Relaxed structures from a DFT study of the step Si-H* + MoCl5 → Si-MoCl4* + HCl on Si(100)-(2×1), with one H on each dimer atom

They can include metastable forms, forms that only their symmetry keeps from distorting, and reference structures, such as a clean host or a free molecule. Many lattices were held, and may come from another functional. Learned potentials proposed many of the starting structures, and made any amorphous part.

A slab (4 Cl, 23 H, 1 Mo and 56 Si atoms, net moment 1 μB), relaxed in r2SCAN+rVV10 with the first 32 atoms held:
84
Lattice="10.8715 0 0 0 10.8715 0 0 0 23" pbc="T T F"
H 0.806 0.806 4.755
H 6.239 0.804 4.75
H 1.912 1.912 4.755
H 7.35 1.914 4.75
H 3.524 3.524 4.755
H 8.957 3.522 4.75
H 4.63 4.63 4.755
H 10.068 4.632 4.75
H 0.804 6.239 4.75
H 6.242 6.242 4.755
H 7.348 7.348 4.755
H 1.914 7.35 4.75
H 3.522 8.957 4.75
H 8.959 8.959 4.755
H 4.632 10.068 4.75
H 10.066 10.066 4.755
Si 0 0 5.678
Si 5.436 0 5.678
Si 2.718 2.718 5.678
Si 8.154 2.718 5.678
Si 0 5.436 5.678
Si 5.436 5.436 5.678
Si 2.718 8.154 5.678
Si 8.154 8.154 5.678
Si 4.077 1.359 7.037
Si 9.513 1.359 7.037
Si 1.359 4.077 7.037
Si 6.795 4.077 7.037
Si 4.077 6.795 7.037
Si 9.513 6.795 7.037
Si 1.359 9.513 7.037
Si 6.795 9.513 7.037
Si 8.131 0.025 8.393
Si 5.463 2.694 8.39
Si 10.847 2.738 8.392
Si 8.176 5.407 8.389
Si 2.696 5.459 8.391
Si 0.024 8.134 8.39
Si 5.411 8.18 8.39
Si 2.737 10.849 8.392
Si 1.357 1.361 9.67
Si 4.081 4.076 9.658
Si 6.792 6.789 9.653
Si 9.513 9.514 9.664
Si 6.796 1.359 9.834
Si 9.508 4.068 9.832
Si 1.362 6.801 9.827
Si 4.079 9.522 9.829
Si 2.73 2.714 10.971
Si 5.439 5.434 10.973
Si 8.152 8.147 10.96
Si 0.002 10.862 10.993
Si 5.432 0.013 11.235
Si -0.001 5.434 11.211
Si 2.724 8.163 11.226
Si 8.144 2.715 11.25
Si 1.438 4.005 12.435
Si 9.435 6.862 12.447
Si 6.86 9.422 12.443
Si 9.606 1.298 12.494
Si 4.005 1.449 12.487
Si 6.713 4.16 12.482
Si 4.158 6.727 12.455
Si 1.302 9.6 12.484
Si 2.221 0.524 13.71
Si 0.531 2.237 13.695
Si 4.906 3.262 13.695
Si 3.203 4.954 13.663
Si 7.653 5.949 13.685
Si 5.946 7.642 13.685
Si 10.4 8.618 13.675
Si 8.671 10.296 13.658
H 2.602 0.148 15.1
H 0.165 2.7 15.061
H 5.251 2.962 15.111
H 2.811 5.334 15.052
H 8.04 5.59 15.08
H 5.57 8.011 15.079
H 10.74 8.214 15.067
Cl 5.911 0.216 15.273
Mo 8.139 0.317 15.926
Cl 8.141 2.557 16.015
Cl 10.408 0.131 16.34
Cl 7.725 9.561 17.425

A slab (4 Cl, 23 H, 1 Mo and 56 Si atoms, net moment 1 μB), relaxed in rev-vdW-DF2 with the first 32 atoms held:
84
Lattice="10.8715 0 0 0 10.8715 0 0 0 23" pbc="T T F"
H 0.806 0.806 4.755
H 6.239 0.804 4.75
H 1.912 1.912 4.755
H 7.35 1.914 4.75
H 3.524 3.524 4.755
H 8.957 3.522 4.75
H 4.63 4.63 4.755
H 10.068 4.632 4.75
H 0.804 6.239 4.75
H 6.242 6.242 4.755
H 7.348 7.348 4.755
H 1.914 7.35 4.75
H 3.522 8.957 4.75
H 8.959 8.959 4.755
H 4.632 10.068 4.75
H 10.066 10.066 4.755
Si 0 0 5.678
Si 5.436 0 5.678
Si 2.718 2.718 5.678
Si 8.154 2.718 5.678
Si 0 5.436 5.678
Si 5.436 5.436 5.678
Si 2.718 8.154 5.678
Si 8.154 8.154 5.678
Si 4.077 1.359 7.037
Si 9.513 1.359 7.037
Si 1.359 4.077 7.037
Si 6.795 4.077 7.037
Si 4.077 6.795 7.037
Si 9.513 6.795 7.037
Si 1.359 9.513 7.037
Si 6.795 9.513 7.037
Si 8.132 0.024 8.406
Si 5.461 2.695 8.403
Si 10.848 2.737 8.405
Si 8.175 5.408 8.401
Si 2.696 5.459 8.405
Si 0.023 8.135 8.402
Si 5.412 8.179 8.403
Si 2.738 10.849 8.404
Si 1.358 1.36 9.694
Si 4.08 4.075 9.685
Si 6.791 6.789 9.677
Si 9.512 9.513 9.691
Si 1.361 6.803 9.847
Si 4.081 9.524 9.85
Si 6.794 1.359 9.855
Si 9.507 4.067 9.851
Si 2.73 2.711 11.01
Si 5.438 5.435 11.01
Si 8.149 8.146 10.999
Si 0.002 10.862 11.029
Si 10.868 5.434 11.238
Si 5.432 0.014 11.269
Si 8.143 2.713 11.281
Si 2.725 8.166 11.254
Si 9.604 1.298 12.535
Si 4.008 1.448 12.537
Si 1.431 4.006 12.475
Si 6.714 4.16 12.526
Si 4.156 6.732 12.497
Si 9.437 6.861 12.492
Si 6.86 9.427 12.489
Si 1.306 9.6 12.527
Si 3.194 4.961 13.716
Si 7.655 5.948 13.743
Si 5.943 7.647 13.742
Si 10.408 8.614 13.731
Si 8.67 10.297 13.726
Si 2.222 0.523 13.77
Si 0.525 2.24 13.753
Si 4.905 3.266 13.753
H 0.152 2.719 15.125
H 2.793 5.35 15.113
H 8.051 5.581 15.147
H 5.553 8.015 15.146
H 10.758 8.203 15.132
H 2.606 0.136 15.169
H 5.257 2.971 15.181
Cl 5.893 0.224 15.287
Mo 8.119 0.299 15.983
Cl 8.119 2.555 16.043
Cl 10.393 0.16 16.421
Cl 7.706 9.466 17.404

A slab (4 Cl, 23 H, 1 Mo and 56 Si atoms, net moment 1 μB), relaxed in PBEsol with the first 32 atoms held:
84
Lattice="10.8715 0 0 0 10.8715 0 0 0 23" pbc="T T F"
H 0.806 0.806 4.755
H 6.239 0.804 4.75
H 1.912 1.912 4.755
H 7.35 1.914 4.75
H 3.524 3.524 4.755
H 8.957 3.522 4.75
H 4.63 4.63 4.755
H 10.068 4.632 4.75
H 0.804 6.239 4.75
H 6.242 6.242 4.755
H 7.348 7.348 4.755
H 1.914 7.35 4.75
H 3.522 8.957 4.75
H 8.959 8.959 4.755
H 4.632 10.068 4.75
H 10.066 10.066 4.755
Si 0 0 5.678
Si 5.436 0 5.678
Si 2.718 2.718 5.678
Si 8.154 2.718 5.678
Si 0 5.436 5.678
Si 5.436 5.436 5.678
Si 2.718 8.154 5.678
Si 8.154 8.154 5.678
Si 4.077 1.359 7.037
Si 9.513 1.359 7.037
Si 1.359 4.077 7.037
Si 6.795 4.077 7.037
Si 4.077 6.795 7.037
Si 9.513 6.795 7.037
Si 1.359 9.513 7.037
Si 6.795 9.513 7.037
Si 8.13 0.026 8.392
Si 5.465 2.692 8.39
Si 10.846 2.74 8.393
Si 8.178 5.406 8.39
Si 2.695 5.46 8.391
Si 0.025 8.133 8.39
Si 5.41 8.18 8.39
Si 2.736 10.848 8.393
Si 1.352 1.359 9.673
Si 4.081 4.075 9.657
Si 6.792 6.791 9.653
Si 9.513 9.515 9.665
Si 6.798 1.36 9.834
Si 9.509 4.068 9.834
Si 1.361 6.801 9.828
Si 4.078 9.52 9.828
Si 2.73 2.711 10.972
Si 5.439 5.434 10.973
Si 8.151 8.15 10.965
Si 10.868 10.862 11.002
Si 5.433 0.01 11.229
Si 0 5.434 11.213
Si 2.723 8.161 11.225
Si 8.148 2.713 11.25
Si 1.439 4.004 12.436
Si 9.439 6.866 12.447
Si 6.863 9.433 12.447
Si 9.599 1.297 12.508
Si 4.01 1.443 12.481
Si 6.715 4.159 12.477
Si 4.158 6.726 12.454
Si 1.302 9.596 12.483
Si 2.222 0.523 13.701
Si 0.538 2.231 13.692
Si 4.909 3.256 13.686
Si 3.212 4.946 13.661
Si 7.648 5.957 13.673
Si 5.948 7.645 13.675
Si 10.395 8.628 13.676
Si 8.666 10.298 13.683
H 2.606 0.15 15.107
H 0.182 2.689 15.08
H 5.261 2.939 15.114
H 2.822 5.323 15.066
H 8.032 5.599 15.085
H 5.575 8.013 15.085
H 10.742 8.215 15.079
Cl 5.992 0.221 15.168
Cl 8.186 2.734 15.839
Mo 8.154 0.517 15.882
Cl 10.375 0.105 16.232
Cl 7.658 10.133 17.68
